Relaxed surfaces of Br2NiS2Pt (P-3m1)

Miller indices refer to the conventional cell with roughly a = 3.6 Å, c = 22.7 Å. A slab's termination, or an adsorbate's site, needn't be the most stable one. Unless it was free, the lattice is the bulk crystal's, which may come from another functional.

A (0001) slab (4 Br, 2 Ni, 2 Pt and 4 S atoms), relaxed in r2SCAN+rVV10:
12
Lattice="3.5831 0 0 -1.7916 3.1031 0 0 0 34.2507" pbc="T T F"
S 1.792 1.034 7.139
Pt 0 0 8.354
S 0 2.069 9.562
Br 1.792 1.034 12.627
Ni 0 0 14.061
Br 0 2.069 15.5
Br 1.792 1.034 18.751
Ni 0 0 20.19
Br 0 2.069 21.624
S 1.792 1.034 24.689
Pt 0 0 25.896
S 0 2.069 27.112

A (0001) slab (4 Br, 2 Ni, 2 Pt and 4 S atoms), relaxed in r2SCAN+rVV10:
12
Lattice="3.5831 0 0 -1.7916 3.1031 0 0 0 33.5785" pbc="T T F"
Br 1.792 1.034 7.169
Ni 0 0 8.609
Br 0 2.069 10.048
S 1.792 1.034 13.147
Pt 0 0 14.369
S 0 2.069 15.566
S 1.792 1.034 18.012
Pt 0 0 19.21
S 0 2.069 20.431
Br 1.792 1.034 23.53
Ni 0 0 24.969
Br 0 2.069 26.41
